Relaxed structures: Pt3Co on amorphous HfSiO4

The learned potential PET-MAD made the oxide and the electrode by melting and quenching. DFT then relaxed the atoms toward forces of 0.1 eV/Å.

A periodic stack of oxide and electrode (Co22Hf19O76Pt64Si19), relaxed in r2SCAN:
200
Lattice="10.5 0 0 0 10.5 0 0 0 27.4195" pbc="T T T"
Hf 3.58 8.058 0.09
O 7.054 7.181 0.297
O 6.606 2.44 0.55
Si 9.909 1.801 0.555
O 0.903 1.13 0.743
O 5.425 9.272 0.78
O 1.698 9.048 0.873
O 0.098 6.417 1.338
Si 6.76 8.428 1.299
O 8.206 9.202 1.306
Hf 5.494 0.94 1.364
O 3.721 6.683 1.422
Hf 10.037 8.308 1.357
O 5.7 4.994 1.745
O 3.499 0.963 1.938
O 9.039 1.705 1.876
O 8.726 4.637 2.169
Si 4.251 5.477 2.342
Hf 6.993 3.683 2.378
O 3.203 4.233 2.451
Hf 1.826 10.371 2.497
Si 9.797 5.745 2.579
O 6.75 0.361 2.678
O 10.398 9.773 2.739
O 5.362 2.444 2.816
O 6.473 7.855 2.792
O 8.971 7.167 2.968
Hf 3.507 2.518 3.34
Hf 8.613 0.226 3.368
O 2.718 9.031 3.575
O 0.259 5.456 3.815
O 4.435 6.013 3.839
Si 7.678 7.713 3.882
O 1.797 1.269 3.984
O 6.858 4.152 4.312
O 8.143 9.12 4.438
O 9.135 1.328 4.903
O 7.373 6.635 5.009
Si 2.646 8.662 5.168
O 3.678 2.144 5.301
Si 4.046 6.135 5.398
O 1.274 7.841 5.424
Si 6.78 5.21 5.525
Si 2.424 1.159 5.564
Hf 0.805 5.938 5.639
O 3.883 7.734 5.672
O 2.673 5.356 5.755
O 2.737 10.11 5.913
O 10.077 3.991 5.966
O 5.305 5.471 6.16
Hf 9.894 2.054 6.53
O 1.306 1.693 6.568
O 7.678 4.769 6.794
Si 9.237 4.745 7.203
O 10.026 6.141 7.213
O 9.452 3.558 8.303
Pt 8.092 1.518 8.399
Pt 6.676 9.998 8.94
Pt 2.245 7.359 9.023
Pt 4.369 0.854 9.096
Pt 2.107 9.975 9.09
Pt 10.219 0.366 9.184
Pt 4.229 3.521 9.182
Pt 6.645 7.371 9.169
Pt 4.416 8.697 9.17
Co 4.359 6.111 9.308
Pt 1.98 2.113 9.444
Pt 2.092 4.85 9.594
Pt 8.879 8.656 9.646
Pt 6.43 4.82 9.711
Co 8.646 3.503 10.066
Pt 6.321 2.237 10.16
Pt 8.648 6.068 10.171
Pt 0.365 7.268 10.765
Pt 8.166 0.487 11.096
Pt 0.013 4.656 11.295
Pt 10.355 2.059 11.368
Pt 5.242 6.942 11.421
Pt 5.665 9.794 11.403
Pt 0.738 9.867 11.434
Pt 3.15 0.734 11.503
Pt 2.988 8.45 11.576
Pt 4.642 4.262 11.761
Pt 2.235 3.197 11.977
Pt 2.396 5.879 12.042
Pt 7.346 3.962 12.17
Pt 8.967 8.546 12.293
Co 7.818 6.352 12.511
Pt 5.389 1.79 12.587
Co 9.746 0.396 13.102
Co 1.476 1.127 13.189
Co 0.505 7.3 13.23
Pt 6.427 8.297 13.449
Pt 4.135 9.941 13.576
Pt 7.32 0.305 13.651
Pt 5.603 5.683 13.741
Pt 8.906 2.619 13.784
Pt 9.655 5.214 13.772
Pt 3.326 7.38 14.108
Pt 1.507 9.398 14.143
Pt 3.907 3.298 14.237
Pt 1.215 3.226 14.418
Co 6.454 3.152 14.447
Co 1.641 5.654 14.467
Pt 9.312 9.156 14.811
Pt 7.888 6.764 15.138
Co 2.716 1.118 15.216
Pt 0.12 1.017 15.434
Pt 5.297 1.041 15.366
Co 10.454 7.064 15.449
Co 3.755 5.351 15.484
Co 5.372 7.489 15.613
Co 7.799 1.504 15.832
Co 8.353 3.973 15.787
Pt 3.529 9.319 16.096
Pt 7.022 9.434 16.14
Pt 0.199 4.789 16.279
Pt 6.14 4.972 16.269
Co 2.129 6.941 16.398
Co 1.703 2.599 16.829
Pt 0.735 9.087 16.766
Pt 4.308 3.014 16.878
Co 9.097 0.035 17.197
Co 8.923 8.05 17.153
Co 2.521 4.755 17.31
Co 6.853 7.12 17.443
Pt 9.68 2.565 17.531
Pt 4.364 6.46 17.643
Co 6.192 0.725 17.658
Pt 7.081 3.039 17.769
Pt 8.729 5.32 17.891
Pt 3.582 0.639 18.056
Pt 5.2 8.964 18.062
Pt 0.36 6.885 18.324
Pt 0.989 0.768 18.366
Pt 2.603 8.398 18.528
Co 0.612 4.345 18.646
Pt 2.691 3.012 19.13
O 7.24 6.367 19.087
Pt 8.05 0.944 19.247
Pt 9.779 9.324 19.179
Pt 5.361 2.115 19.491
Pt 2.578 5.717 19.462
O 6.312 8.66 20.151
Si 6.828 7.142 20.429
O 5.673 6.353 21.204
Hf 6.603 10.344 21.218
O 5.485 3.434 21.427
O 8.124 7.196 21.404
Hf 4.29 5.103 21.519
O 2.637 6.448 21.474
O 4.79 0.442 21.582
O 10.134 9.031 21.627
O 10.494 6.411 21.97
Si 9.471 7.621 22.096
O 2.386 10.209 22.339
O 7.256 1.525 22.368
Si 1.455 5.933 22.437
O 1.462 4.34 22.544
Si 6.451 2.981 22.634
Si 3.655 0.642 22.689
O 0.297 1.728 22.703
O 3.148 2.161 22.902
O 7.826 3.837 22.875
O 7.153 9.284 22.866
Hf 0.565 10.194 22.953
Hf 8.963 2.27 23.363
O 4.176 5.375 23.446
O 9.233 7.899 23.756
Hf 1.66 2.949 23.921
O 1.709 6.551 23.932
O 5.656 2.873 24.029
O 9.386 0.315 24.128
Si 7.664 8.473 24.136
O 4.256 0.17 24.156
O 6.953 7.111 24.569
O 10.01 3.347 24.735
O 0.991 9.284 24.707
O 7.717 1.734 25.232
Hf 3.407 5.679 25.189
O 2.09 1.242 25.358
O 2.331 4.084 25.366
Hf 0.45 7.297 25.373
Si 8.502 0.352 25.48
O 7.714 9.446 25.486
Si 3.634 0.639 25.558
O 9.943 5.692 25.918
Hf 6.095 2.909 25.962
Si 9.397 4.189 26.028
O 7.743 4.369 26.065
O 5.091 4.652 26.102
O 4.696 7.155 26.134
Hf 6.486 6.156 26.191
O 2.159 7.073 26.371
O 4.7 1.457 26.472
O 3.193 9.867 26.481
Hf 1.124 10.193 26.59
O 9.526 0.658 26.735
O 10.242 8.601 26.782
O 9.866 3.264 27.287

A periodic stack of oxide and electrode (Co22Hf19O76Pt64Si19), relaxed in r2SCAN:
200
Lattice="10.5 0 0 0 10.5 0 0 0 27.3422" pbc="T T T"
O 8.813 0.09 0.236
O 2.52 9.446 0.288
O 1.332 3.377 0.415
O 1.667 6.586 0.382
O 5.138 10.348 0.381
O 3.773 4.343 0.47
O 3.441 1.66 0.812
O 7.411 7.882 0.87
Si 2.797 3.184 1.011
Hf 5.59 8.458 0.981
Hf 1.125 8.424 1.137
Hf 8.517 6.37 1.412
Si 9.472 0.552 1.626
O 9.7 2.146 1.621
O 9.529 4.573 1.825
O 6.054 2.77 2.025
O 0.346 10.246 1.971
Hf 5.02 1.162 2.145
O 6.913 5.354 2.055
O 4.446 7.595 2.387
O 9.938 7.437 2.538
O 2.916 3.152 2.633
O 6.158 9.934 2.598
O 8.574 0.279 2.944
Si 6.498 4.072 2.946
O 2.259 8.914 3.052
Hf 9.691 3.322 3.373
Si 3.506 7.965 3.596
Si 7.402 9.872 3.642
O 7.783 3.566 3.801
O 0.864 4.375 3.775
Si 1.976 3.233 3.938
O 5.257 4.451 3.948
O 7.88 8.329 3.855
O 0.988 1.866 3.974
Hf 1.087 10.296 4.025
O 4.656 1.166 4.081
Si 9.418 7.808 4.071
O 2.77 6.742 4.378
O 10.25 9.058 4.659
O 4.304 8.77 4.759
O 7.104 0.101 5.028
O 9.447 6.503 5.018
O 3.008 3.428 5.152
Si 4.504 4.087 5.336
O 2.195 10.113 5.604
O 9.801 3.511 5.672
Hf 5.62 1.098 5.832
Si 2.879 6.407 5.963
Si 3.504 9.315 6.073
O 5.388 3.045 6.176
O 4.19 5.48 6.163
O 1.504 5.713 6.434
Hf 10.023 5.317 6.479
O 3.013 7.874 6.801
O 4.488 10.309 6.836
Co 9.649 2.387 7.085
Pt 7.743 1.16 7.959
Pt 7.86 3.779 8.021
Pt 7.935 6.379 8.247
Pt 7.993 9.023 8.164
Pt 10.202 0.217 8.537
Pt 0.977 2.796 8.628
Co 2.086 8.108 8.57
Pt 1.588 5.404 8.696
Pt 5.649 5.009 8.838
Pt 10.211 7.608 8.751
Pt 5.818 7.733 8.944
Pt 2.238 0.557 9.03
Pt 3.503 3.35 9.087
Pt 5.954 10.344 9.248
Co 6.063 2.459 9.413
Co 9.719 4.977 9.392
Pt 3.646 6.534 9.807
Pt 9.184 2.427 9.997
Pt 3.714 9.152 10.04
Pt 4.206 1.261 10.623
Pt 8.926 9.392 10.583
Pt 7.628 4.509 10.668
Co 8.694 6.773 10.727
Pt 1.079 8.984 10.693
Co 0.615 3.654 10.923
Co 2.672 4.668 10.994
Pt 0.67 6.278 11.053
Pt 7.333 1.015 11.196
Pt 0.664 1.102 11.259
Pt 5.066 3.792 11.318
Pt 5.936 6.458 11.289
Pt 5.548 9.578 11.937
Pt 3.671 7.607 12.339
Pt 2.642 2.577 12.391
Co 9.344 4.075 12.39
Pt 7.688 8.077 12.521
Pt 2.779 10.262 12.507
Co 9.218 1.784 12.733
Co 7.263 3.092 12.651
Co 1.309 7.916 12.96
Pt 10.007 9.757 12.995
Pt 5.288 1.687 13.07
Pt 1.105 4.62 13.149
Co 7.524 5.386 13.088
Pt 3.732 5.072 13.263
Pt 9.753 6.57 13.396
Pt 7.396 10.447 13.715
Pt 5.748 6.905 13.918
Pt 0.563 2.255 14.279
Co 4.898 10.054 14.287
Pt 5.877 3.983 14.528
Co 1.406 10.377 14.579
Co 9.324 4.342 14.697
Pt 3.066 8.506 14.747
Pt 3.257 1.516 14.753
Pt 7.858 2.313 14.899
Pt 1.603 6.266 15.091
Pt 8.211 8.251 15.126
Co 0.243 8.424 15.07
Co 2.442 3.856 15.247
Pt 9.546 0.238 15.431
Co 7.422 5.801 15.437
Pt 4.221 5.855 15.779
Co 6.356 0.377 15.946
Co 9.698 6.419 16.025
Pt 5.665 8.397 16.012
Co 9.896 2.62 16.378
Pt 5.003 2.316 16.556
Pt 3.959 10.434 16.755
Pt 1.695 1.933 16.956
Pt 1.409 9.737 17.016
Co 3.27 7.956 17.107
Pt 0.867 4.471 17.158
Pt 8.668 4.588 17.276
Pt 6.108 4.512 17.353
Pt 7.535 2.091 17.519
Pt 9.491 8.52 17.514
Pt 3.414 4.135 17.612
Pt 1.09 7.072 17.555
Pt 7.299 6.988 17.659
Pt 7.36 9.904 17.898
Pt 9.794 0.667 17.976
Pt 4.631 6.365 18.4
Pt 5.108 8.925 18.645
Pt 2.796 7.871 19.436
O 0.292 0.514 20.37
O 1.088 8.389 20.582
O 10.287 3.188 20.77
O 4.864 2.357 21.068
O 7.781 4.17 21.077
O 9.944 5.813 21.093
Si 0.514 1.868 21.343
Si 0.458 9.699 21.313
O 2.146 2.031 21.39
Si 9.334 4.348 21.457
O 9.592 8.893 21.818
Si 3.66 1.728 21.942
Hf 6.025 3.745 21.914
Hf 0.545 7.048 22.129
O 3.848 0.14 22.222
O 4.769 5.18 22.319
O 2.566 7.541 22.53
O 10.24 1.318 22.665
O 1.324 9.901 22.698
O 1.416 5.314 23.02
O 9.553 4.217 23.087
O 3.87 2.529 23.369
O 7.003 10.004 23.385
Hf 3.395 5.959 23.471
O 7.372 7.185 23.528
Hf 8.57 8.764 23.507
Hf 3.258 9.265 23.476
O 6.751 3.322 23.653
O 1.251 2.853 23.859
Si 0.473 4.229 23.868
O 10.187 7.398 23.977
O 4.694 7.562 24
Hf 0.763 0.961 24.379
Si 6.188 7.218 24.639
Si 3.601 2.888 24.929
Si 6.351 10.111 24.855
O 9.475 10.074 24.873
O 4.738 10.268 24.901
O 3.407 4.525 25.021
O 2.188 9.997 24.983
O 2.285 6.796 25.195
O 0.254 4.702 25.409
O 6.115 5.77 25.378
Hf 6.538 3.794 25.505
O 6.656 8.59 25.501
O 2.545 1.854 25.616
O 7.244 0.725 25.666
O 4.965 2.616 25.788
O 9.989 1.739 25.892
Hf 0.337 6.82 25.871
Si 8.836 0.571 26.034
Hf 3.482 0.25 26.568
O 8.041 3.396 26.634
Hf 3.318 5.981 26.785
O 9.365 5.853 27.026
O 4.612 7.372 26.999
O 10.417 8.392 26.965
Hf 9.903 3.768 27.276

A periodic stack of oxide and electrode (Co22Hf19O76Pt64Si19), relaxed in r2SCAN:
200
Lattice="10.5 0 0 0 10.5 0 0 0 26.9112" pbc="T T T"
O 5.12 9.477 0.015
Hf 0.789 2.168 0.217
O 2.876 5.417 0.476
O 9.39 2.039 0.555
Hf 9.669 6.546 0.607
O 0.655 7.891 0.826
Si 1.63 9.162 0.754
O 7.59 9.864 0.969
O 0.817 0.003 1.377
O 4.854 7.232 1.396
Si 4.589 8.828 1.434
O 8.253 7.314 1.581
O 3.002 9.064 1.628
O 1.805 2.64 1.853
O 10.209 5.178 1.919
O 7.234 3.104 1.996
O 4.426 3.613 1.995
Hf 3.81 5.792 2.118
O 5.514 9.421 2.618
Si 3.133 2.712 2.696
Si 5.903 3.645 2.746
Hf 7.698 8.856 2.742
Si 0.166 10.48 2.97
O 3.829 1.336 3.059
O 5.889 5.258 3.06
O 9.578 9.316 3.101
O 9.934 1.376 3.312
O 2.609 6.636 3.379
Si 9.953 5.242 3.504
O 8.372 5.035 3.846
O 7.231 0.29 3.888
Hf 8.164 2.019 3.881
O 2.861 3.768 3.918
O 1.434 10.234 3.932
O 5.979 2.759 4.08
O 0.049 6.62 4.123
O 7.102 7.42 4.129
Hf 5.143 0.371 4.162
O 0.208 4.003 4.241
Si 6.994 5.847 4.265
Si 1.59 6.778 4.638
O 3.893 9.489 4.724
Si 1.638 3.984 5.026
Si 2.34 9.625 5.139
O 1.761 8.135 5.462
O 6.452 5.107 5.586
O 1.867 5.492 5.62
O 7.986 2.465 5.724
O 4.953 1.377 5.939
O 1.694 2.82 6.092
Hf 6.176 3.238 6.303
O 2.3 0.096 6.419
O 4.261 3.59 6.923
Hf 3.197 1.824 6.957
Pt 0.961 6.465 8.317
Pt 5.317 6.458 8.364
Pt 9.049 7.785 8.399
Pt 4.425 10.072 8.459
Pt 9.02 2.604 8.611
Pt 9.143 5.172 8.742
Pt 0.813 9.13 8.748
Pt 8.942 10.47 8.676
Pt 6.577 1.299 8.848
Pt 1.038 3.833 8.844
Pt 3.779 4.319 8.83
Pt 3.148 7.897 8.816
Pt 6.764 8.954 8.76
Pt 6.667 4.127 8.922
Pt 0.655 1.23 9.373
Pt 3.207 1.68 9.574
Co 7.287 6.585 9.787
Pt 2.663 5.995 10.53
Pt 0.068 7.166 10.628
Pt 5.128 7.925 10.652
Co 8.354 8.339 10.714
Pt 2.442 9.866 10.74
Pt 5.127 0.06 10.938
Co 7.77 0.101 10.892
Pt 5.189 2.771 10.869
Pt 7.838 2.776 10.929
Co 10.433 3.212 11.004
Co 2.297 3.527 10.998
Pt 5.404 5.388 11.045
Pt 10.256 9.898 11.252
Pt 8.871 5.219 11.388
Pt 1.336 1.463 12.18
Pt 0.885 5.249 12.348
Pt 6.76 8.869 12.441
Pt 1.805 7.913 12.495
Pt 9.2 1.419 12.612
Pt 6.432 1.241 12.901
Pt 3.603 2.558 12.922
Pt 3.481 5.259 12.92
Pt 9.432 7.925 12.974
Pt 7.184 6.285 13.112
Pt 4.3 7.86 13.137
Pt 3.484 10.433 13.144
Co 8.278 3.679 13.32
Pt 5.854 3.89 13.415
Co 0.086 3.185 13.54
Co 9.559 5.502 13.993
Pt 0.757 9.95 14.032
Pt 8.332 10.077 14.237
Pt 5.562 9.803 14.665
Pt 0.859 7.173 14.812
Pt 1.921 1.842 14.908
Pt 1.474 4.625 14.916
Pt 5.171 6.112 14.933
Co 9.884 1.478 15.038
Co 2.841 8.707 14.98
Co 3.867 4.041 15.055
Pt 7.327 2.239 15.209
Pt 4.689 1.746 15.293
Co 7.336 4.96 15.314
Pt 7.256 7.801 15.408
Co 9.677 8.736 15.699
Pt 9.408 3.75 15.949
Co 4.764 8.129 16.24
Co 7.275 0.031 16.342
Pt 9.217 6.333 16.434
Pt 2.854 6.475 16.514
Pt 0.714 10.449 16.815
Co 2.76 3.481 16.942
Co 0.772 2.406 17.032
Co 2.904 1.149 17.097
Co 4.775 4.888 17.071
Co 4.939 10.491 17.066
Pt 9.07 1.552 17.449
Pt 0.77 4.913 17.47
Pt 0.651 7.783 17.476
Pt 2.94 9.157 17.459
Pt 7.192 3.492 17.691
Pt 6.943 6.107 17.676
Pt 4.762 2.562 17.918
Pt 8.982 9.444 17.892
Pt 6.517 8.706 17.951
Pt 6.747 0.904 18.493
Pt 4.556 6.989 18.508
Co 3.098 4.989 18.674
Co 5.549 4.663 19.233
O 1.647 5.231 19.929
O 0.369 7.983 20.147
Si 0.698 6.437 20.515
O 3.26 0.093 20.688
O 5.982 9.771 20.731
O 9.816 5.627 20.798
O 8.681 9.506 20.761
O 0.629 10.429 21.045
O 1.811 2.373 21.12
O 6.246 4.595 21.061
O 7.253 7.323 21.161
Si 10.214 9.109 21.184
O 4.061 8.075 21.337
Si 7.271 8.919 21.308
Si 4.433 9.638 21.303
Si 1.957 0.786 21.392
Hf 7.962 5.507 21.549
O 1.546 6.542 21.947
Hf 1.52 4.173 22.001
O 3.394 4.83 22.106
O 8.47 3.807 22.629
O 10.105 8.397 22.635
Hf 5.122 4.124 22.738
O 8.046 1.046 22.847
O 4.574 10.214 22.816
Hf 3.561 6.936 22.907
O 5.786 2.358 22.998
O 7.054 9.105 22.954
O 2.082 0.674 23.079
O 10.387 2.184 23.088
Si 8.775 2.36 23.294
O 0.232 5.115 23.392
O 5.398 6.027 23.366
O 2.226 8.494 23.497
Hf 6.25 0.575 23.632
O 8.017 6.123 23.571
O 2.058 3.215 23.789
Hf 0.676 7.177 23.809
Si 1.238 1.818 23.928
Hf 6.585 7.534 24.117
O 4.636 8.187 24.355
O 2.432 6.152 24.47
Hf 3.329 9.746 24.607
Hf 9.231 4.855 24.674
O 4.417 3.869 24.778
O 4.422 1.028 24.94
O 8.518 2.836 24.872
O 6.968 0.154 25.418
O 0.981 1.208 25.361
O 10.031 6.649 25.406
Si 4.497 2.477 25.702
Hf 2.495 4.535 25.677
O 7.122 8.087 25.883
O 0.601 3.941 26.07
O 2.165 9.427 26.157
O 5.888 2.582 26.505
O 3.072 2.665 26.47
O 8.384 4.879 26.568
Si 6.753 9.546 26.573
Hf 7.816 2.984 26.885

A periodic stack of oxide and electrode (Co22Hf19O76Pt64Si19), relaxed in r2SCAN:
200
Lattice="10.5 0 0 0 10.5 0 0 0 26.5645" pbc="T T T"
Hf 3.42 5.62 0.098
O 5.34 5.944 0.107
Si 5.979 7.408 0.073
O 8.845 2.37 0.281
O 3.444 3.697 0.296
Si 10.424 2.181 0.507
O 9.449 7.101 0.641
O 3.244 0.075 0.682
O 0.31 0.613 0.68
Hf 4.561 1.987 0.883
O 6.258 3.005 0.901
O 1.34 5.186 0.95
Si 7.804 3.157 1.239
O 8.241 4.686 1.31
Hf 0.663 6.951 1.433
O 6.561 7.683 1.601
O 9.118 9.441 1.592
O 1.288 9.072 1.919
O 0.369 2.805 1.966
Si 2.885 9.71 2.022
Si 10.472 10.174 1.972
O 5.736 0.749 2.134
O 3.421 5.773 2.174
Hf 2.255 3.874 2.287
Hf 8.152 6.399 2.251
O 3.962 8.559 2.258
O 3.353 2.34 2.417
O 8.066 2.276 2.697
O 10.039 6.356 3.072
Si 6.693 1.43 3.234
O 2.777 0.108 3.344
O 10.463 0.415 3.401
Hf 5.603 8.483 3.425
O 7.288 5.309 3.706
Si 3.509 6.028 3.806
O 7.634 7.926 3.828
Hf 10.119 2.434 3.993
O 1.048 3.978 3.984
O 7.261 0.158 4.088
O 6.031 2.51 4.214
O 3.494 4.442 4.246
O 2.04 6.63 4.211
O 4.8 6.882 4.226
O 4.833 9.731 4.737
Si 3.512 0.139 4.795
O 9.267 4.104 4.944
Hf 0.342 5.826 4.967
O 10.1 8.445 4.97
Si 7.88 4.971 5.141
Si 8.543 8.012 5.164
O 3.803 1.633 5.355
O 0.979 1.825 5.361
O 9.147 0.942 5.632
Hf 2.443 3.282 5.608
Si 7.679 0.222 5.679
O 8.655 6.42 5.664
O 2.359 9.965 5.729
Hf 0.376 10.241 5.727
Hf 5.617 2.703 6.119
O 7.836 9.143 6.109
O 6.875 4.294 6.187
O 1.319 4.751 6.358
O 6.623 1.045 6.552
O 3.953 3.604 6.889
Pt 0.599 5.946 7.854
Pt 0.402 8.713 7.915
Pt 4.708 8.72 7.868
Pt 2.507 10.272 7.947
Co 4.678 6.271 8.618
Pt 6.755 7.386 8.742
Pt 2.6 7.511 8.724
Pt 6.67 4.416 8.942
Pt 4.072 3.987 8.961
Pt 9.255 7.215 9.185
Pt 7.964 2.088 9.337
Pt 6.495 10.017 9.296
Pt 9.351 4.36 9.368
Pt 9.189 10.025 9.391
Pt 0.04 1.897 9.459
Pt 1.48 4.102 9.544
Pt 2.7 1.769 9.724
Pt 5.424 1.889 9.924
Co 0.912 6.411 10.255
Pt 1.234 9.968 10.278
Pt 3.983 9.991 10.261
Co 3.194 5.742 10.475
Pt 5.068 7.587 10.788
Pt 7.554 6.025 10.928
Co 7.758 8.574 10.913
Co 7.75 0.506 11.125
Co 2.544 7.905 11.129
Pt 5.321 4.357 11.254
Pt 9.822 7.431 11.822
Pt 2.685 3.57 11.87
Co 9.735 10.013 11.877
Pt 9.445 2.073 11.985
Pt 9.567 4.712 12.024
Pt 1.387 1.15 12.338
Pt 4.095 1.255 12.333
Pt 6.002 9.741 12.361
Pt 6.708 2.207 12.453
Pt 1.383 5.902 12.567
Co 1.162 8.896 12.661
Pt 4.094 6.238 12.83
Co 6.392 7.257 12.844
Co 3.625 9.011 12.781
Pt 7.121 4.846 13.266
Pt 8.228 8.752 13.41
Co 0.669 3.402 13.479
Pt 4.729 3.495 13.784
Co 2.679 2.226 14.255
Pt 7.379 0.491 14.438
Co 9.288 2.292 14.359
Pt 10.065 10.351 14.399
Pt 2.425 7.537 14.509
Pt 4.756 0.059 14.588
Pt 10.207 7.431 14.565
Co 4.94 7.828 14.644
Pt 2.193 10.211 14.604
Pt 2.514 4.739 14.675
Pt 9.456 4.795 14.682
Co 7.093 2.964 14.833
Co 5.344 5.572 14.914
Pt 7.365 7.006 15.124
Pt 0.776 1.82 15.77
Co 8.821 8.905 16.127
Co 3.625 8.958 16.329
Pt 6.319 9.32 16.322
Co 1.111 8.504 16.373
Pt 0.857 5.913 16.536
Pt 3.346 1.402 16.581
Pt 8.614 1.481 16.631
Pt 4.706 3.756 16.584
Pt 3.564 6.293 16.577
Pt 5.979 1.466 16.674
Co 2.149 3.625 16.841
Pt 7.375 3.696 17.138
Pt 8.792 5.936 17.163
Pt 10.065 3.64 17.263
Pt 6.112 5.955 17.342
Pt 10.411 10.324 17.345
Co 4.676 10.284 17.891
Co 10.117 7.933 18.078
Pt 7.535 7.996 18.137
Pt 2.316 9.654 18.31
Pt 4.616 7.95 18.41
Pt 1.488 1.738 18.456
Pt 1.957 7.036 18.735
Pt 4.035 5.13 18.822
Pt 1.447 4.394 19.015
O 10.082 8.702 19.814
O 8.025 10.437 20.078
O 6.109 1.712 20.305
O 0.116 0.819 20.417
O 4.541 3.814 20.362
Si 0.969 7.908 20.537
Si 9.532 10.114 20.491
Si 6.795 0.446 21.033
O 1.224 4.362 21.102
Si 5.737 3.043 21.18
O 5.758 9.696 21.199
O 1.803 9.007 21.386
O 2.568 1.587 21.53
O 7.07 3.898 21.532
O 0.101 6.996 21.594
Hf 3.034 3.502 21.798
Hf 1.249 0.32 22.034
O 9.725 9.69 22.063
O 3.453 5.421 22.352
O 7.297 0.882 22.498
O 4.912 2.714 22.552
O 4.746 7.676 22.595
Si 5.819 8.872 22.605
Hf 0.415 5.214 22.719
O 7.327 8.338 22.818
O 8.944 5.928 23.136
Hf 9.233 7.959 23.056
Si 4.471 6.225 23.25
Hf 7.508 4.49 23.346
O 9.823 3.627 23.571
O 1.792 3.712 23.59
O 0.679 1.233 23.716
O 5.852 5.535 23.675
O 5.309 9.908 23.786
O 0.991 6.686 24.003
Si 0.58 2.759 24.185
Hf 6.549 1.221 24.325
O 2.446 9.028 24.387
O 7.208 3.027 24.568
O 3.526 6.522 24.647
Si 2.129 7.489 24.769
O 9.771 8.716 24.763
Hf 3.969 9.919 25.354
O 7.574 0.079 25.54
O 4.788 1.27 25.506
O 7.238 7.624 25.681
O 0.691 2.802 25.813
Hf 8.548 9.011 26.214
O 4.853 8.496 26.25
O 2.035 7.354 26.401
